Relaxed structures: In2Se3-tet on HgI2

In the stack, the two sheets are strained by up to about 3% to share a cell.

The stack (Hg12I24In32Se48), relaxed in r2SCAN+rVV10:
116
Lattice="13.878 0 0 6.2544 16.3528 0 0 0 27.9848" pbc="T T F"
I 4.887 0.681 7.003
I 0.781 2.043 7.002
I 10.553 3.405 7
I 6.449 4.769 6.999
I 2.345 6.133 6.997
I 12.118 7.495 6.996
I 8.013 8.856 6.996
I 3.91 10.22 6.997
I 13.684 11.585 6.999
I 9.579 12.948 7
I 5.473 14.309 7.002
I 15.246 15.671 7.003
Hg 0 0 8.787
Hg 9.774 1.363 8.786
Hg 5.671 2.728 8.783
Hg 1.566 4.091 8.778
Hg 11.337 5.453 8.779
Hg 7.232 6.814 8.783
Hg 3.128 8.176 8.783
Hg 12.901 9.538 8.778
Hg 8.794 10.899 8.775
Hg 18.565 12.261 8.78
Hg 14.462 13.625 8.786
Hg 10.358 14.989 8.788
I 11.828 0.679 10.617
I 7.722 2.047 10.613
I 3.612 3.416 10.6
I 13.377 4.775 10.593
I 9.272 6.132 10.602
I 5.178 7.495 10.61
I 14.963 8.86 10.601
I 10.859 10.217 10.588
I 6.746 11.574 10.592
I 16.515 12.94 10.609
I 12.411 14.309 10.617
I 8.309 15.671 10.617
Se 0.301 0.185 14.24
Se 7.242 0.181 14.242
Se 10.622 2.232 14.24
Se 7.069 4.274 14.235
Se 3.51 6.315 14.239
Se 6.905 8.362 14.238
Se 17.223 10.403 14.234
Se 13.669 12.446 14.235
Se 10.111 14.491 14.24
Se 17.052 14.498 14.247
Se 3.687 2.221 14.255
Se 14.017 4.269 14.263
Se 10.462 6.317 14.254
Se 13.832 8.359 14.253
Se 10.276 10.408 14.268
Se 6.728 12.457 14.263
In 2.633 0.144 15.478
In 9.573 0.15 15.478
In 6.023 2.191 15.476
In 12.956 2.188 15.477
In 2.469 4.237 15.483
In 9.4 4.235 15.476
In 5.847 6.28 15.472
In 12.788 6.279 15.484
In 9.228 8.321 15.482
In 16.172 8.325 15.475
In 5.675 10.366 15.475
In 12.619 10.37 15.479
In 9.061 12.418 15.485
In 16 12.413 15.473
In 12.445 14.455 15.473
In 19.382 14.461 15.481
Se 2.621 0.172 17.991
Se 9.561 0.175 17.991
Se 6.005 2.218 17.991
Se 12.942 2.217 17.991
Se 2.453 4.262 17.994
Se 9.389 4.263 17.99
Se 5.833 6.307 17.987
Se 12.773 6.305 17.996
Se 9.219 8.349 17.994
Se 16.158 8.351 17.989
Se 5.662 10.393 17.99
Se 12.601 10.396 17.992
Se 9.048 12.441 17.996
Se 15.987 12.438 17.988
Se 12.43 14.481 17.989
Se 19.368 14.485 17.994
In 4.928 0.187 19.673
In 11.867 0.187 19.672
In 1.373 2.229 19.671
In 8.312 2.229 19.671
In 4.756 4.275 19.673
In 11.696 4.275 19.673
In 8.141 6.318 19.671
In 15.079 6.316 19.671
In 4.586 8.363 19.672
In 11.524 8.363 19.673
In 7.97 10.405 19.671
In 14.909 10.406 19.671
In 11.353 12.452 19.673
In 18.292 12.452 19.673
In 7.799 14.494 19.671
In 14.737 14.494 19.671
Se 0.316 0.159 20.979
Se 7.255 0.159 20.978
Se 3.699 2.202 20.979
Se 10.637 2.203 20.979
Se 7.084 4.248 20.978
Se 14.023 4.247 20.979
Se 3.527 6.291 20.979
Se 10.466 6.291 20.98
Se 6.913 8.335 20.979
Se 13.852 8.336 20.978
Se 10.295 10.379 20.979
Se 17.234 10.379 20.979
Se 6.741 12.424 20.979
Se 13.681 12.424 20.978
Se 10.124 14.468 20.98
Se 17.063 14.467 20.979
